Relaxed structures from a DFT study of the etch step (*O)SiF3 + PF3(g) → *OPF2 + SiF4(g) (PF3 breaking the last Si-O back bond; once the site has reacted with 2 HF) on amorphous SiO2 with 4.1 OH per nm²

They can include metastable forms, forms that only their symmetry keeps from distorting, and reference structures, such as a clean host or a free molecule. Many lattices were held, and may come from another functional. Learned potentials proposed many of the starting structures, and made any amorphous part.

A slab (6 F, 13 H, 59 O, 1 P and 29 Si atoms), relaxed in r2SCAN+rVV10 with the first 34 atoms held:
108
Lattice="12.0481 0 0 -0.1842 12.0409 0 0 0 27.5" pbc="T T F"
H 6.495 8.504 6
H 1.397 2.37 6.221
H 5.891 4.253 6.189
H 11.44 11.547 6.235
O 0.269 11.591 6.618
O 0.771 2.226 6.933
O 8.161 3.645 7.092
H 10.633 4.226 7.212
Si 6.606 3.958 7.436
Si 6.571 8.685 7.449
Si 0.771 0.764 7.654
O 7.192 10.182 7.743
H 2.94 4.14 7.884
Si 9.444 3.98 8.027
O 5.941 2.668 8.148
O 7.549 7.546 8.092
O 5.076 8.57 8.086
O 2.237 0.405 8.21
O 6.488 5.182 8.481
O 9.145 0.083 8.704
O 11.695 0.874 8.784
O 9.067 5.368 8.81
O 3.884 10.753 8.875
O 9.703 2.679 8.951
Si 7.654 6.183 8.968
Si 7.948 10.878 9
Si 3.326 0.06 9.347
Si 10.2 1.178 9.301
Si 4.285 9.267 9.312
O 8.806 9.659 9.647
O 2.968 8.441 9.835
O 6.863 11.426 10.101
O 5.329 9.28 10.562
O 2.308 11.819 10.685
Si 2.956 4.27 9.348
O 2.971 5.868 9.495
Si 5.346 2.516 9.644
O 4.479 1.151 9.658
O 4.326 3.71 10.001
O 1.728 3.569 10.174
O 7.333 6.462 10.53
Si 2.862 7.022 10.591
O 6.592 2.653 10.663
O 10.272 1.057 10.907
Si 9.249 9.519 11.205
O 1.446 6.792 11.348
O 10.788 9.898 11.433
O 4.164 7.039 11.574
Si 1.286 3.252 11.714
Si 7.137 11.535 11.714
O 11.718 3.106 11.762
O 9.001 8.026 11.754
O 9.037 3.168 11.895
Si 4.98 8.416 11.92
Si 10.378 2.232 12.023
Si 7.529 2.536 11.976
Si 7.679 7.122 11.953
Si 2.036 0.263 12.149
O 7.802 0.96 12.143
O 8.334 10.521 12.07
O 2.011 1.892 12.252
O 0.343 11.772 12.285
O 6.422 7.998 12.526
O 1.71 4.523 12.657
Si 11.61 10.43 12.711
O 5.921 11.22 12.737
Si 1.222 6.074 12.79
O 4.013 9.24 12.906
O 8.008 6.025 13.087
O 0.553 9.227 13.127
O 6.718 3.099 13.258
O 2.77 11.595 13.275
O 11.744 6.105 13.362
O 10.442 1.565 13.49
O 2.038 7.054 13.817
H 7.2 3.643 13.913
O 10.652 10.939 13.931
Si 3.429 10.294 13.997
H 6.446 1.547 14.334
Si 1.279 8.417 14.34
Si 6.066 11.328 14.392
Si 10.858 0.403 14.537
Si 8.284 6.155 14.678
H 7.234 9.435 14.815
O 6.566 0.772 14.906
Si 11.361 6.481 14.921
O 2.366 9.462 14.921
O 4.628 10.794 14.939
O 9.764 6.685 15.004
O 7.262 10.39 14.955
O 0.312 0.645 15.111
O 8.028 4.612 15.154
O 0.103 7.86 15.317
H 0.583 1.526 15.38
H 6.37 7.082 15.408
O 7.317 7.246 15.405
O 9.775 0.512 15.759
O 11.866 5.341 15.947
H 8.003 4.327 16.072
H 11.345 4.547 16.099
F 10.631 2.774 16.69
Si 9.577 1.594 16.903
F 8.186 2.322 16.897
F 6.35 9.45 17.577
F 7.314 11.614 17.625
P 7.769 10.106 17.781
F 9.837 1.011 18.328
F 7.756 10.079 19.359

A slab (6 F, 13 H, 59 O, 1 P and 29 Si atoms), relaxed in r2SCAN+rVV10 with the first 34 atoms held:
108
Lattice="12.0481 0 0 -0.1842 12.0409 0 0 0 27.5" pbc="T T F"
H 6.495 8.504 6
H 1.397 2.37 6.221
H 5.891 4.253 6.189
H 11.44 11.547 6.235
O 0.269 11.591 6.618
O 0.771 2.226 6.933
O 8.161 3.645 7.092
H 10.633 4.226 7.212
Si 6.606 3.958 7.436
Si 6.571 8.685 7.449
Si 0.771 0.764 7.654
O 7.192 10.182 7.743
H 2.94 4.14 7.884
Si 9.444 3.98 8.027
O 5.941 2.668 8.148
O 7.549 7.546 8.092
O 5.076 8.57 8.086
O 2.237 0.405 8.21
O 6.488 5.182 8.481
O 9.145 0.083 8.704
O 11.695 0.874 8.784
O 9.067 5.368 8.81
O 3.884 10.753 8.875
O 9.703 2.679 8.951
Si 7.654 6.183 8.968
Si 7.948 10.878 9
Si 3.326 0.06 9.347
Si 10.2 1.178 9.301
Si 4.285 9.267 9.312
O 8.806 9.659 9.647
O 2.968 8.441 9.835
O 6.863 11.426 10.101
O 5.329 9.28 10.562
O 2.308 11.819 10.685
Si 2.937 4.266 9.353
O 2.968 5.866 9.491
Si 5.344 2.52 9.646
O 4.485 1.147 9.658
O 4.307 3.7 10.002
O 1.701 3.585 10.189
O 7.345 6.467 10.53
Si 2.86 7.02 10.587
O 6.594 2.681 10.661
O 10.255 1.039 10.906
Si 9.269 9.536 11.198
O 1.448 6.791 11.347
O 10.822 9.89 11.377
O 4.165 7.034 11.569
Si 1.279 3.246 11.735
Si 7.141 11.537 11.716
O 11.72 3.037 11.829
O 9.001 8.053 11.763
O 9.048 3.144 11.93
Si 7.686 7.138 11.948
Si 4.976 8.414 11.914
Si 7.522 2.553 11.982
Si 2.055 0.281 12.149
Si 10.367 2.174 12.063
O 8.379 10.565 12.06
O 7.75 0.974 12.158
O 2.057 1.905 12.241
O 0.356 11.797 12.271
O 6.417 7.998 12.52
Si 11.668 10.412 12.644
O 1.68 4.528 12.671
O 5.941 11.184 12.747
Si 1.205 6.081 12.789
O 4.001 9.232 12.897
O 0.654 9.229 13.015
O 8.017 6.049 13.093
O 6.711 3.145 13.253
O 11.717 6.151 13.334
O 2.788 11.607 13.275
O 10.375 1.447 13.506
O 2.027 7.05 13.826
H 7.162 3.715 13.9
O 10.728 10.847 13.896
Si 3.437 10.296 13.986
H 6.399 1.601 14.295
Si 1.288 8.441 14.293
Si 6.053 11.362 14.399
Si 10.875 0.311 14.535
Si 8.249 6.286 14.68
O 6.429 0.832 14.884
Si 11.347 6.558 14.89
O 2.357 9.484 14.911
O 4.639 10.759 14.941
O 9.75 6.741 15.001
H 7.311 9.55 14.999
O 7.287 10.516 15.012
O 0.292 0.781 15.059
H 6.366 7.392 15.112
O 0.058 7.966 15.244
O 7.863 4.816 15.293
O 7.308 7.471 15.295
O 9.839 0.206 15.802
H 0.615 0.413 15.886
H 11.608 4.552 15.851
O 11.911 5.462 15.931
F 10.383 3.054 16.067
H 7.519 4.78 16.191
P 9.449 10.971 16.783
F 8.032 2.369 16.886
Si 9.431 2.901 17.309
F 10.718 11.251 17.723
F 8.373 11.64 17.722
F 9.221 4.333 17.915
F 10.117 1.996 18.371

A slab (6 F, 13 H, 59 O, 1 P and 29 Si atoms), relaxed in r2SCAN+rVV10 with the first 34 atoms held:
108
Lattice="12.0481 0 0 -0.1842 12.0409 0 0 0 27.5" pbc="T T F"
H 6.495 8.504 6
H 1.397 2.37 6.221
H 5.891 4.253 6.189
H 11.44 11.547 6.235
O 0.269 11.591 6.618
O 0.771 2.226 6.933
O 8.161 3.645 7.092
H 10.633 4.226 7.212
Si 6.606 3.958 7.436
Si 6.571 8.685 7.449
Si 0.771 0.764 7.654
O 7.192 10.182 7.743
H 2.94 4.14 7.884
Si 9.444 3.98 8.027
O 5.941 2.668 8.148
O 7.549 7.546 8.092
O 5.076 8.57 8.086
O 2.237 0.405 8.21
O 6.488 5.182 8.481
O 9.145 0.083 8.704
O 11.695 0.874 8.784
O 9.067 5.368 8.81
O 3.884 10.753 8.875
O 9.703 2.679 8.951
Si 7.654 6.183 8.968
Si 7.948 10.878 9
Si 3.326 0.06 9.347
Si 10.2 1.178 9.301
Si 4.285 9.267 9.312
O 8.806 9.659 9.647
O 2.968 8.441 9.835
O 6.863 11.426 10.101
O 5.329 9.28 10.562
O 2.308 11.819 10.685
Si 2.947 4.266 9.35
O 2.973 5.865 9.49
O 4.483 1.149 9.66
Si 5.348 2.519 9.65
O 4.316 3.703 10.002
O 1.714 3.574 10.183
O 7.344 6.473 10.525
Si 2.875 7.02 10.585
O 6.583 2.672 10.686
O 10.269 1.044 10.906
Si 9.27 9.525 11.196
O 1.458 6.795 11.343
O 10.817 9.907 11.389
O 4.176 7.034 11.567
Si 1.287 3.242 11.726
Si 7.147 11.528 11.709
O 11.725 3.06 11.805
O 9.018 8.04 11.753
O 9.042 3.147 11.911
Si 7.69 7.135 11.949
Si 4.991 8.41 11.919
Si 10.372 2.199 12.045
Si 7.524 2.539 12.001
O 7.777 0.957 12.145
O 8.376 10.548 12.068
Si 2.059 0.27 12.154
O 2.047 1.895 12.246
O 0.365 11.783 12.326
O 6.441 8.025 12.503
O 1.706 4.521 12.661
Si 11.64 10.415 12.675
O 5.95 11.172 12.745
Si 1.224 6.072 12.774
O 4.005 9.231 12.896
O 8.008 6.043 13.078
O 0.59 9.211 13.073
O 6.748 3.061 13.318
O 11.741 6.12 13.324
O 2.795 11.598 13.281
O 10.403 1.485 13.496
O 2.035 7.035 13.826
H 7.203 3.659 13.949
O 10.664 10.864 13.905
Si 3.441 10.282 13.99
Si 1.286 8.413 14.31
H 6.572 1.455 14.383
Si 6.097 11.231 14.393
Si 10.764 0.324 14.549
Si 8.233 6.216 14.68
O 6.709 0.653 14.919
Si 11.315 6.496 14.867
O 2.354 9.469 14.91
O 7.17 10.131 14.943
O 4.645 10.766 14.941
O 9.74 6.758 14.951
H 8.093 10.417 14.961
O 8.001 4.682 15.164
H 7.172 8.154 15.229
O 0.091 0.778 15.271
O 0.083 7.877 15.274
O 7.185 7.198 15.4
O 9.544 0.181 15.631
O 11.635 5.291 15.897
H 0.412 0.237 15.999
H 8.222 4.35 16.037
H 0.493 5.058 16.11
F 8.359 2.36 16.553
Si 8.891 0.918 16.894
F 11.563 10.273 16.922
P 10.23 9.414 17.032
F 7.74 0.063 17.509
F 10.818 8.22 17.86
F 9.993 1.125 17.994
F 9.617 10.211 18.246

A slab (6 F, 13 H, 59 O, 1 P and 29 Si atoms), relaxed in r2SCAN+rVV10 with the first 34 atoms held:
108
Lattice="12.0481 0 0 -0.1842 12.0409 0 0 0 27.5" pbc="T T F"
H 6.495 8.504 6
H 1.397 2.37 6.221
H 5.891 4.253 6.189
H 11.44 11.547 6.235
O 0.269 11.591 6.618
O 0.771 2.226 6.933
O 8.161 3.645 7.092
H 10.633 4.226 7.212
Si 6.606 3.958 7.436
Si 6.571 8.685 7.449
Si 0.771 0.764 7.654
O 7.192 10.182 7.743
H 2.94 4.14 7.884
Si 9.444 3.98 8.027
O 5.941 2.668 8.148
O 7.549 7.546 8.092
O 5.076 8.57 8.086
O 2.237 0.405 8.21
O 6.488 5.182 8.481
O 9.145 0.083 8.704
O 11.695 0.874 8.784
O 9.067 5.368 8.81
O 3.884 10.753 8.875
O 9.703 2.679 8.951
Si 7.654 6.183 8.968
Si 7.948 10.878 9
Si 3.326 0.06 9.347
Si 10.2 1.178 9.301
Si 4.285 9.267 9.312
O 8.806 9.659 9.647
O 2.968 8.441 9.835
O 6.863 11.426 10.101
O 5.329 9.28 10.562
O 2.308 11.819 10.685
Si 2.947 4.267 9.349
O 2.968 5.865 9.495
Si 5.346 2.52 9.649
O 4.481 1.15 9.66
O 4.316 3.706 10.001
O 1.715 3.567 10.177
O 7.344 6.471 10.525
Si 2.87 7.021 10.59
O 6.58 2.672 10.685
O 10.27 1.049 10.907
Si 9.269 9.525 11.197
O 1.456 6.791 11.351
O 10.814 9.907 11.397
O 4.172 7.037 11.571
Si 1.29 3.243 11.722
Si 7.147 11.53 11.709
O 11.726 3.068 11.803
O 9.017 8.039 11.753
O 9.039 3.157 11.9
Si 7.688 7.135 11.948
Si 4.989 8.413 11.921
Si 10.369 2.21 12.039
Si 7.524 2.54 11.997
O 7.782 0.959 12.141
O 8.373 10.547 12.069
Si 2.057 0.267 12.154
O 2.041 1.894 12.253
O 0.36 11.789 12.316
O 6.44 8.023 12.503
O 1.716 4.517 12.657
Si 11.64 10.422 12.68
O 5.951 11.177 12.745
Si 1.228 6.064 12.785
O 4.008 9.237 12.898
O 8.009 6.044 13.078
O 0.592 9.222 13.076
O 6.749 3.06 13.316
O 11.738 6.091 13.327
O 2.793 11.598 13.28
O 10.396 1.513 13.498
O 2.026 7.041 13.829
H 7.203 3.664 13.943
O 10.665 10.881 13.908
Si 3.438 10.285 13.995
Si 1.283 8.421 14.315
H 6.582 1.449 14.384
Si 6.098 11.228 14.393
Si 10.773 0.339 14.542
Si 8.236 6.218 14.679
O 6.72 0.648 14.92
Si 11.323 6.5 14.857
O 9.744 6.76 14.947
O 2.36 9.465 14.914
O 7.167 10.121 14.939
O 4.645 10.772 14.941
H 8.094 10.392 14.953
O 8.013 4.68 15.16
H 7.17 8.151 15.24
O 0.141 0.642 15.262
O 0.064 7.892 15.265
H 0.395 1.549 15.448
O 7.193 7.194 15.413
O 9.56 0.23 15.631
O 11.787 5.278 15.821
H 8.089 4.38 16.068
F 8.305 2.352 16.592
H 11.901 5.472 16.755
Si 8.878 0.917 16.901
P 10.135 9.345 17.06
F 11.513 10.097 17.085
F 7.754 0.013 17.497
F 10.602 8.006 17.759
F 9.963 1.141 18.015
F 9.527 10.025 18.344

A slab (6 F, 13 H, 59 O, 1 P and 29 Si atoms), relaxed in r2SCAN+rVV10 with the first 34 atoms held:
108
Lattice="12.0481 0 0 -0.1842 12.0409 0 0 0 27.5" pbc="T T F"
H 6.495 8.504 6
H 1.397 2.37 6.221
H 5.891 4.253 6.189
H 11.44 11.547 6.235
O 0.269 11.591 6.618
O 0.771 2.226 6.933
O 8.161 3.645 7.092
H 10.633 4.226 7.212
Si 6.606 3.958 7.436
Si 6.571 8.685 7.449
Si 0.771 0.764 7.654
O 7.192 10.182 7.743
H 2.94 4.14 7.884
Si 9.444 3.98 8.027
O 5.941 2.668 8.148
O 7.549 7.546 8.092
O 5.076 8.57 8.086
O 2.237 0.405 8.21
O 6.488 5.182 8.481
O 9.145 0.083 8.704
O 11.695 0.874 8.784
O 9.067 5.368 8.81
O 3.884 10.753 8.875
O 9.703 2.679 8.951
Si 7.654 6.183 8.968
Si 7.948 10.878 9
Si 3.326 0.06 9.347
Si 10.2 1.178 9.301
Si 4.285 9.267 9.312
O 8.806 9.659 9.647
O 2.968 8.441 9.835
O 6.863 11.426 10.101
O 5.329 9.28 10.562
O 2.308 11.819 10.685
Si 2.947 4.267 9.35
O 2.972 5.865 9.494
Si 5.347 2.52 9.649
O 4.48 1.15 9.662
O 4.316 3.704 10.001
O 1.718 3.563 10.181
O 7.346 6.472 10.525
Si 2.87 7.021 10.59
O 6.581 2.674 10.682
O 10.271 1.046 10.907
Si 9.27 9.529 11.199
O 1.452 6.791 11.341
O 10.814 9.923 11.405
O 4.172 7.038 11.571
Si 1.287 3.248 11.725
Si 7.146 11.531 11.71
O 11.724 3.06 11.809
O 9.019 8.042 11.752
O 9.04 3.156 11.9
Si 7.691 7.136 11.948
Si 4.99 8.414 11.922
Si 10.366 2.203 12.042
Si 7.524 2.543 11.995
O 7.781 0.962 12.138
O 8.371 10.548 12.068
Si 2.063 0.267 12.152
O 2.037 1.896 12.268
O 0.365 11.8 12.349
O 6.441 8.023 12.502
O 1.704 4.524 12.658
Si 11.63 10.431 12.698
O 5.952 11.181 12.747
Si 1.22 6.077 12.781
O 4.01 9.245 12.893
O 8.01 6.041 13.077
O 0.581 9.231 13.094
O 6.748 3.069 13.31
O 11.733 6.12 13.32
O 2.793 11.608 13.29
O 10.389 1.506 13.5
O 2.034 7.052 13.813
H 7.202 3.671 13.937
O 10.655 10.901 13.917
Si 3.443 10.285 13.998
Si 1.284 8.419 14.323
H 6.581 1.456 14.381
Si 6.103 11.236 14.397
Si 10.764 0.355 14.573
Si 8.231 6.222 14.678
O 6.725 0.657 14.917
H 0.786 1.188 14.94
Si 11.324 6.501 14.87
O 9.741 6.751 14.942
O 2.362 9.47 14.913
O 7.167 10.127 14.943
O 4.648 10.778 14.942
H 8.091 10.405 15.003
O 8.024 4.682 15.175
O 0.079 7.876 15.276
H 7.163 8.151 15.255
O 0.049 0.768 15.389
O 7.18 7.191 15.408
O 9.576 0.223 15.678
O 11.816 5.357 15.9
H 11.315 4.542 15.98
H 7.923 4.442 16.099
F 8.387 2.37 16.627
Si 8.909 0.919 16.956
P 10.121 9.379 17.031
F 11.497 10.14 17.001
F 7.737 0.051 17.511
F 10.59 8.081 17.78
F 9.975 1.101 18.09
F 9.523 10.126 18.283

A slab (6 F, 13 H, 59 O, 1 P and 29 Si atoms), relaxed in r2SCAN+rVV10 with the first 34 atoms held:
108
Lattice="12.0481 0 0 -0.1842 12.0409 0 0 0 27.5" pbc="T T F"
H 6.495 8.504 6
H 1.397 2.37 6.221
H 5.891 4.253 6.189
H 11.44 11.547 6.235
O 0.269 11.591 6.618
O 0.771 2.226 6.933
O 8.161 3.645 7.092
H 10.633 4.226 7.212
Si 6.606 3.958 7.436
Si 6.571 8.685 7.449
Si 0.771 0.764 7.654
O 7.192 10.182 7.743
H 2.94 4.14 7.884
Si 9.444 3.98 8.027
O 5.941 2.668 8.148
O 7.549 7.546 8.092
O 5.076 8.57 8.086
O 2.237 0.405 8.21
O 6.488 5.182 8.481
O 9.145 0.083 8.704
O 11.695 0.874 8.784
O 9.067 5.368 8.81
O 3.884 10.753 8.875
O 9.703 2.679 8.951
Si 7.654 6.183 8.968
Si 7.948 10.878 9
Si 3.326 0.06 9.347
Si 10.2 1.178 9.301
Si 4.285 9.267 9.312
O 8.806 9.659 9.647
O 2.968 8.441 9.835
O 6.863 11.426 10.101
O 5.329 9.28 10.562
O 2.308 11.819 10.685
Si 2.956 4.272 9.348
O 2.973 5.87 9.496
Si 5.346 2.517 9.645
O 4.478 1.152 9.657
O 4.326 3.711 10.001
O 1.726 3.573 10.174
O 7.331 6.463 10.528
Si 2.861 7.023 10.593
O 6.589 2.654 10.666
O 10.27 1.057 10.907
Si 9.249 9.518 11.205
O 1.445 6.793 11.349
O 10.788 9.896 11.43
O 4.163 7.041 11.577
Si 1.282 3.256 11.713
Si 7.138 11.533 11.714
O 11.715 3.107 11.759
O 8.999 8.026 11.755
O 9.034 3.167 11.896
Si 4.979 8.419 11.922
Si 10.375 2.233 12.022
Si 7.525 2.534 11.98
Si 7.677 7.122 11.952
Si 2.034 0.267 12.147
O 7.8 0.959 12.142
O 8.338 10.523 12.069
O 2.007 1.896 12.249
O 0.34 11.776 12.276
O 6.421 7.999 12.526
O 1.702 4.526 12.659
Si 11.614 10.431 12.705
O 5.927 11.211 12.74
Si 1.217 6.078 12.792
O 4.011 9.244 12.907
O 8.004 6.019 13.083
O 0.562 9.231 13.113
O 6.717 3.09 13.266
O 2.769 11.6 13.273
O 11.737 6.117 13.358
O 10.441 1.566 13.49
O 2.032 7.057 13.821
H 7.197 3.637 13.919
O 10.665 10.942 13.933
Si 3.426 10.3 13.996
Si 1.275 8.425 14.336
H 6.48 1.513 14.356
Si 6.075 11.3 14.395
Si 10.883 0.408 14.531
Si 8.28 6.15 14.673
H 7.196 9.375 14.814
O 6.615 0.734 14.917
Si 11.354 6.496 14.917
O 2.362 9.469 14.919
O 7.249 10.33 14.949
O 4.625 10.798 14.939
O 9.756 6.691 14.996
O 0.345 0.661 15.078
O 8.033 4.607 15.155
H 0.623 1.549 15.315
O 0.088 7.881 15.308
H 6.361 7.054 15.428
O 7.304 7.236 15.394
O 9.826 0.514 15.776
O 11.868 5.364 15.945
H 8.004 4.331 16.075
H 11.357 4.564 16.098
F 10.644 2.814 16.639
Si 9.63 1.611 16.906
F 8.219 2.299 16.925
F 6.748 9.256 17.647
P 8.147 9.984 17.645
F 7.59 11.468 17.642
F 9.952 1.072 18.335
F 8.397 9.895 19.202

A slab (2 F, 13 H, 59 O, 1 P and 28 Si atoms), relaxed in r2SCAN+rVV10 with the first 34 atoms held:
103
Lattice="12.0481 0 0 -0.1842 12.0409 0 0 0 27.5" pbc="T T F"
H 6.495 8.504 6
H 1.397 2.37 6.221
H 5.891 4.253 6.189
H 11.44 11.547 6.235
O 0.269 11.591 6.618
O 0.771 2.226 6.933
O 8.161 3.645 7.092
H 10.633 4.226 7.212
Si 6.606 3.958 7.436
Si 6.571 8.685 7.449
Si 0.771 0.764 7.654
O 7.192 10.182 7.743
H 2.94 4.14 7.884
Si 9.444 3.98 8.027
O 5.941 2.668 8.148
O 7.549 7.546 8.092
O 5.076 8.57 8.086
O 2.237 0.405 8.21
O 6.488 5.182 8.481
O 9.145 0.083 8.704
O 11.695 0.874 8.784
O 9.067 5.368 8.81
O 3.884 10.753 8.875
O 9.703 2.679 8.951
Si 7.654 6.183 8.968
Si 7.948 10.878 9
Si 3.326 0.06 9.347
Si 10.2 1.178 9.301
Si 4.285 9.267 9.312
O 8.806 9.659 9.647
O 2.968 8.441 9.835
O 6.863 11.426 10.101
O 5.329 9.28 10.562
O 2.308 11.819 10.685
Si 2.943 4.269 9.351
O 2.972 5.867 9.494
O 4.484 1.149 9.66
Si 5.347 2.52 9.65
O 4.312 3.702 10.001
O 1.71 3.581 10.189
O 7.342 6.475 10.524
Si 2.873 7.022 10.59
O 6.579 2.679 10.69
O 10.269 1.04 10.905
Si 9.276 9.524 11.194
O 1.459 6.793 11.352
O 10.829 9.893 11.376
O 4.175 7.038 11.571
Si 1.285 3.245 11.732
Si 7.153 11.528 11.71
O 11.724 3.051 11.816
O 9.017 8.04 11.752
O 9.048 3.144 11.914
Si 7.688 7.136 11.948
Si 4.992 8.414 11.921
Si 10.372 2.188 12.049
Si 7.526 2.543 12
O 7.773 0.961 12.144
O 8.39 10.557 12.064
Si 2.062 0.274 12.153
O 2.049 1.899 12.247
O 0.368 11.783 12.321
O 6.443 8.03 12.502
O 1.695 4.523 12.673
Si 11.66 10.4 12.658
Si 1.224 6.078 12.789
O 5.962 11.172 12.752
O 4.01 9.239 12.897
O 7.998 6.04 13.075
O 0.624 9.208 13.051
O 6.762 3.076 13.322
O 11.746 6.137 13.35
O 2.801 11.608 13.279
O 10.397 1.457 13.492
O 2.049 7.038 13.833
H 7.242 3.657 13.948
O 10.685 10.836 13.891
Si 3.447 10.293 13.989
Si 1.301 8.421 14.308
H 6.562 1.477 14.384
Si 6.098 11.25 14.4
Si 10.772 0.29 14.532
Si 8.241 6.235 14.674
O 6.691 0.678 14.925
Si 11.293 6.562 14.875
O 9.721 6.86 14.916
O 2.364 9.481 14.912
O 4.646 10.781 14.943
O 7.173 10.162 14.97
H 8.084 10.478 15.028
O 8.086 4.697 15.183
H 7.14 8.133 15.237
O 0.087 0.758 15.268
O 0.097 7.913 15.279
O 7.151 7.175 15.389
O 9.538 0.085 15.612
O 11.541 5.361 15.935
H 8.502 4.362 15.98
H 0.337 0.339 16.095
H 0.382 5.04 16.098
F 8.947 2.314 16.406
P 8.944 0.798 16.912
F 10.296 0.927 17.754

A slab (2 F, 13 H, 59 O, 1 P and 28 Si atoms), relaxed in r2SCAN+rVV10 with the first 34 atoms held:
103
Lattice="12.0481 0 0 -0.1842 12.0409 0 0 0 27.5" pbc="T T F"
H 6.495 8.504 6
H 1.397 2.37 6.221
H 5.891 4.253 6.189
H 11.44 11.547 6.235
O 0.269 11.591 6.618
O 0.771 2.226 6.933
O 8.161 3.645 7.092
H 10.633 4.226 7.212
Si 6.606 3.958 7.436
Si 6.571 8.685 7.449
Si 0.771 0.764 7.654
O 7.192 10.182 7.743
H 2.94 4.14 7.884
Si 9.444 3.98 8.027
O 5.941 2.668 8.148
O 7.549 7.546 8.092
O 5.076 8.57 8.086
O 2.237 0.405 8.21
O 6.488 5.182 8.481
O 9.145 0.083 8.704
O 11.695 0.874 8.784
O 9.067 5.368 8.81
O 3.884 10.753 8.875
O 9.703 2.679 8.951
Si 7.654 6.183 8.968
Si 7.948 10.878 9
Si 3.326 0.06 9.347
Si 10.2 1.178 9.301
Si 4.285 9.267 9.312
O 8.806 9.659 9.647
O 2.968 8.441 9.835
O 6.863 11.426 10.101
O 5.329 9.28 10.562
O 2.308 11.819 10.685
Si 2.943 4.267 9.352
O 2.968 5.866 9.496
O 4.483 1.149 9.66
Si 5.347 2.52 9.65
O 4.312 3.703 10.002
O 1.71 3.577 10.188
O 7.346 6.474 10.525
Si 2.872 7.022 10.591
O 6.582 2.675 10.687
O 10.267 1.042 10.906
Si 9.278 9.525 11.192
O 1.458 6.796 11.353
O 10.832 9.892 11.367
O 4.175 7.036 11.57
Si 1.283 3.244 11.731
Si 7.154 11.527 11.71
O 11.722 3.051 11.817
O 9.02 8.042 11.754
O 9.043 3.145 11.918
Si 7.691 7.138 11.948
Si 4.992 8.413 11.92
Si 7.522 2.541 12.002
O 7.774 0.959 12.147
Si 10.368 2.19 12.051
O 8.392 10.556 12.062
Si 2.064 0.272 12.155
O 2.047 1.898 12.251
O 0.37 11.782 12.32
O 6.444 8.029 12.501
O 1.692 4.522 12.67
Si 11.66 10.4 12.651
Si 1.217 6.076 12.787
O 5.963 11.169 12.752
O 4.01 9.237 12.895
O 8.008 6.046 13.078
O 0.619 9.206 13.05
O 6.747 3.066 13.319
O 11.733 6.139 13.337
O 2.805 11.605 13.277
O 10.395 1.467 13.499
O 2.035 7.033 13.839
H 7.202 3.666 13.949
O 10.674 10.838 13.873
Si 3.445 10.288 13.99
Si 1.294 8.423 14.31
H 6.564 1.474 14.389
Si 6.097 11.246 14.4
Si 10.777 0.281 14.525
Si 8.227 6.232 14.68
O 6.681 0.673 14.932
Si 11.316 6.539 14.879
O 2.365 9.472 14.91
O 4.649 10.768 14.943
O 9.735 6.76 14.963
O 7.182 10.167 14.969
H 8.089 10.495 15.033
O 7.974 4.705 15.185
H 7.178 8.181 15.214
O 0.129 0.57 15.278
O 0.086 7.913 15.277
O 7.175 7.224 15.379
O 9.531 0.125 15.601
O 11.691 5.343 15.914
H 0.172 1.25 15.954
H 8.317 4.357 16.01
F 8.786 2.336 16.315
H 0.521 5.35 16.302
P 8.946 0.853 16.89
F 10.327 1.164 17.64

A slab (2 F, 13 H, 59 O, 1 P and 28 Si atoms), relaxed in r2SCAN+rVV10 with the first 34 atoms held:
103
Lattice="12.0481 0 0 -0.1842 12.0409 0 0 0 27.5" pbc="T T F"
H 6.495 8.504 6
H 1.397 2.37 6.221
H 5.891 4.253 6.189
H 11.44 11.547 6.235
O 0.269 11.591 6.618
O 0.771 2.226 6.933
O 8.161 3.645 7.092
H 10.633 4.226 7.212
Si 6.606 3.958 7.436
Si 6.571 8.685 7.449
Si 0.771 0.764 7.654
O 7.192 10.182 7.743
H 2.94 4.14 7.884
Si 9.444 3.98 8.027
O 5.941 2.668 8.148
O 7.549 7.546 8.092
O 5.076 8.57 8.086
O 2.237 0.405 8.21
O 6.488 5.182 8.481
O 9.145 0.083 8.704
O 11.695 0.874 8.784
O 9.067 5.368 8.81
O 3.884 10.753 8.875
O 9.703 2.679 8.951
Si 7.654 6.183 8.968
Si 7.948 10.878 9
Si 3.326 0.06 9.347
Si 10.2 1.178 9.301
Si 4.285 9.267 9.312
O 8.806 9.659 9.647
O 2.968 8.441 9.835
O 6.863 11.426 10.101
O 5.329 9.28 10.562
O 2.308 11.819 10.685
Si 2.944 4.268 9.352
O 2.968 5.866 9.496
O 4.483 1.149 9.66
Si 5.347 2.52 9.65
O 4.314 3.703 10.001
O 1.711 3.575 10.186
O 7.345 6.474 10.525
Si 2.871 7.022 10.592
O 6.582 2.674 10.687
O 10.267 1.042 10.907
Si 9.277 9.525 11.193
O 1.458 6.795 11.355
O 10.83 9.895 11.369
O 4.175 7.036 11.571
Si 1.285 3.244 11.73
Si 7.153 11.527 11.71
O 11.723 3.052 11.815
O 9.02 8.042 11.754
O 9.043 3.145 11.917
Si 7.69 7.138 11.948
Si 4.991 8.413 11.92
Si 7.523 2.54 12.002
O 7.775 0.959 12.147
Si 10.369 2.191 12.05
O 8.39 10.556 12.063
Si 2.064 0.272 12.154
O 2.047 1.898 12.251
O 0.369 11.783 12.318
O 6.443 8.029 12.501
O 1.694 4.522 12.668
Si 11.659 10.402 12.652
O 5.962 11.169 12.75
Si 1.218 6.074 12.789
O 4.007 9.238 12.893
O 0.618 9.207 13.048
O 8.007 6.046 13.078
O 6.746 3.066 13.318
O 11.733 6.135 13.339
O 2.805 11.606 13.278
O 10.398 1.471 13.5
O 2.035 7.036 13.837
H 7.202 3.664 13.948
O 10.677 10.84 13.877
Si 3.443 10.289 13.99
Si 1.293 8.425 14.308
H 6.561 1.473 14.385
Si 6.095 11.244 14.398
Si 10.772 0.283 14.527
Si 8.23 6.23 14.679
O 6.674 0.673 14.93
Si 11.321 6.54 14.88
O 2.364 9.474 14.909
O 4.649 10.764 14.942
O 9.738 6.758 14.957
O 7.182 10.165 14.965
H 8.089 10.493 15.026
O 7.98 4.702 15.179
H 7.18 8.177 15.221
O 0.119 0.57 15.289
O 0.085 7.917 15.277
O 7.18 7.22 15.385
O 9.518 0.121 15.592
H 0.204 1.342 15.854
O 11.721 5.347 15.91
H 8.281 4.365 16.026
F 8.748 2.322 16.309
H 0.459 5.473 16.446
P 8.909 0.835 16.878
F 10.271 1.15 17.654
